Relaxed surfaces of CuSi2P3 (Cc)

Miller indices refer to the conventional cell with roughly a = 6.4 Å, b = 11.2 Å, c = 6.4 Å, beta = 109.0°. A slab's termination, or an adsorbate's site, needn't be the most stable one. Unless it was free, the lattice is the bulk crystal's, which may come from another functional.

A (010) slab (4 Cu, 12 P and 8 Si atoms), relaxed in r2SCAN:
24
Lattice="6.3828 0 0 -2.0866 6.0388 0 0 0 23.4301" pbc="T T F"
P 2.147 0.722 7.018
P 4.345 3.77 7.021
Cu 2.389 2.863 7.6
Si -1.782 5.817 7.717
Si 3.099 0.077 8.891
P 5.227 0.86 8.919
Si 5.219 3.142 8.952
P 1.026 3.834 9.028
Cu 4.277 6.032 10.653
P 2.08 0.823 10.78
Si 2.197 3.109 10.841
P 4.306 3.796 10.886
P 5.349 0.777 12.544
Si 3.241 0.089 12.589
P 1.037 3.842 12.65
Cu 5.321 3.012 12.777
P 2.069 0.815 14.402
Si 6.262 0.123 14.478
Si 2.055 3.096 14.539
P 4.183 3.88 14.512
Si -0.739 2.798 15.713
Cu 1.345 5.882 15.831
P 5.388 0.75 16.409
P 1.104 3.741 16.412

A (101) slab (12 Cu, 36 P and 24 Si atoms), relaxed in r2SCAN with the first 24 atoms held:
72
Lattice="10.4019 0 0 0 11.104 0 0 0 23.4902" pbc="T T F"
P 1.317 0.907 10.782
P 6.477 0.924 10.82
Si 0.047 2.787 10.776
Si 5.248 2.765 10.776
P 1.276 4.628 10.82
P 6.518 4.645 10.782
Cu 0.003 6.505 10.785
P 6.492 8.299 10.779
P 1.291 8.357 10.779
Cu 5.204 10.15 10.785
Si 5.139 6.467 10.862
Si 10.34 10.189 10.862
Cu 7.806 0.953 12.637
P 3.893 2.747 12.632
P 9.094 2.805 12.632
Cu 2.605 4.598 12.637
P 9.121 6.459 12.635
Si 2.649 8.317 12.628
Si 7.85 8.339 12.628
P 3.92 10.197 12.635
Si 2.541 0.915 12.715
Si 7.742 4.637 12.715
P 3.878 6.476 12.673
P 9.079 10.18 12.673
P 1.392 0.896 6.518
P 6.593 4.656 6.518
P 6.604 0.964 7.142
P 1.403 4.588 7.142
P 1.364 8.186 7.055
P 6.565 8.47 7.055
Cu 5.61 6.44 7.458
Cu 0.409 10.216 7.458
Si 0.551 2.497 7.602
Si 5.751 3.054 7.602
Si 0.311 6.438 7.85
Si 5.512 10.218 7.85
Cu 2.318 1.078 8.695
Cu 7.519 4.474 8.695
P 8.86 6.342 8.942
P 3.945 6.505 8.948
Si 2.583 8.344 8.884
Si 7.784 8.312 8.884
P 9.146 10.151 8.948
P 3.659 10.314 8.942
Si 7.823 0.895 9.038
P 9.134 2.745 8.954
P 3.933 2.807 8.954
Si 2.622 4.657 9.038
P 1.205 0.843 14.534
P 6.473 0.944 14.459
Si 10.385 2.736 14.535
Si 5.184 2.816 14.535
P 1.272 4.608 14.459
P 6.406 4.709 14.534
P 1.337 8.3 14.467
P 6.538 8.356 14.467
Si 10.374 6.462 14.591
Si 5.173 10.194 14.591
Cu 4.969 6.546 14.689
Cu 10.17 10.11 14.689
Si 3.218 8.051 15.706
Si 8.419 8.605 15.706
Cu 2.973 0.801 15.897
Si 8.187 0.948 15.864
Si 2.986 4.604 15.864
Cu 8.174 4.751 15.897
P 4.005 2.746 16.409
P 9.206 2.806 16.409
P 9.25 6.676 16.456
P 4.049 9.98 16.456
P 3.906 6.325 16.837
P 9.107 10.331 16.837

A (13-3) slab (12 Cu, 36 P and 24 Si atoms), relaxed in r2SCAN with the first 24 atoms held:
72
Lattice="11.0676 0 0 3.6922 10.4749 0 0 0 23.4276" pbc="T T F"
Si 6.859 0.596 10.806
Cu 10.641 0.637 10.808
Si 3.29 0.656 10.772
P 5.057 4.562 10.795
P 8.763 4.61 10.791
P 12.493 4.574 10.794
Si 6.85 5.847 10.796
Cu 3.236 5.915 10.78
Si 10.659 5.909 10.762
P 5.105 9.806 10.82
P 8.749 9.797 10.796
P 12.477 9.838 10.776
P 10.603 1.945 12.641
P 3.241 1.994 12.637
P 6.972 1.958 12.64
Si 1.329 3.231 12.642
Si 5.137 3.292 12.608
Cu 8.782 3.298 12.626
P 3.228 7.181 12.642
P 6.955 7.221 12.622
Si 12.528 8.515 12.618
P 10.651 7.19 12.666
Si 5.03 8.454 12.652
Cu 8.812 8.496 12.654
P 8.834 9.904 6.561
P 4.884 4.593 6.7
P 8.548 4.358 6.942
P 12.454 9.598 6.941
P 5.206 9.652 7.006
P 12.436 4.531 7.091
Cu 10.649 0.231 7.526
Cu 10.437 5.478 7.54
Si 6.938 0.154 7.572
Si 3.398 0.113 7.684
Si 6.687 5.276 7.691
Si 3.194 5.59 7.665
Cu 8.745 8.817 8.714
Cu 5.164 3.445 8.78
P 10.605 1.935 8.926
Si 1.299 3.249 8.9
Si 8.851 3.294 8.858
P 6.933 7.15 8.947
P 10.512 7.244 8.907
Si 5.132 8.541 8.894
Si 12.343 8.531 8.879
P 6.932 1.938 8.98
P 3.313 2.01 8.96
P 3.22 7.32 9.027
Si 7.011 5.802 14.449
P 8.666 9.997 14.435
Si 6.917 0.66 14.532
Si 10.627 0.719 14.498
P 8.805 4.535 14.489
P 5.048 4.556 14.474
P 12.584 4.626 14.49
P 5.103 9.82 14.482
P 12.475 9.835 14.479
Si 10.583 5.851 14.56
Cu 3.179 0.952 14.722
Cu 3.338 6.167 14.721
Si 8.776 8.148 15.547
Si 1.501 2.761 15.807
Si 4.812 8.001 15.833
Si 5.078 2.77 15.866
Cu 8.845 2.833 15.913
Cu 12.566 8.163 15.948
P 6.881 7.126 16.26
P 10.575 7.169 16.34
P 10.739 1.725 16.478
P 6.931 1.76 16.459
P 3.274 2.029 16.858
P 3.231 7.106 16.9

A (11-1) slab (6 Cu, 18 P and 12 Si atoms), relaxed in r2SCAN with the first 12 atoms held:
36
Lattice="6.4039 0 0 2.141 7.0951 0 0 0 27.1671" pbc="T T F"
P 5.613 0.243 11.78
P 6.67 3.755 11.825
Cu 4.536 4.437 12.181
Si 3.45 0.814 12.256
P 3.52 2.813 13.365
P 4.548 6.334 13.396
Si 1.377 3.468 13.719
Si 2.466 7.01 13.728
P 6.678 1.863 14.939
P 7.799 5.395 14.964
Cu 5.67 6.033 15.345
Si 4.517 2.43 15.387
P 1.664 0.239 7.033
P 2.062 2.466 7.171
Cu 8.133 6.993 7.786
Si 6.805 3.298 8.427
P 5.254 1.845 8.528
P 6.681 5.543 8.665
Si 3.304 2.724 9.037
Si 4.533 6.424 8.959
P 3.471 4.739 10.177
P 2.344 1.141 10.338
Cu 6.569 1.91 10.484
Si 7.723 5.335 10.688
P 3.511 0.839 16.525
P 4.619 4.412 16.513
Cu 1.379 1.513 16.887
Si 2.445 5.008 16.949
P 1.367 3.424 18.078
P 2.472 6.99 18.063
Si 4.568 0.585 18.485
Si 5.649 3.999 18.559
Cu 2.947 3.507 19.643
P 5.61 6.009 19.668
Si 3.373 5.775 19.821
P 4.857 2.357 19.891
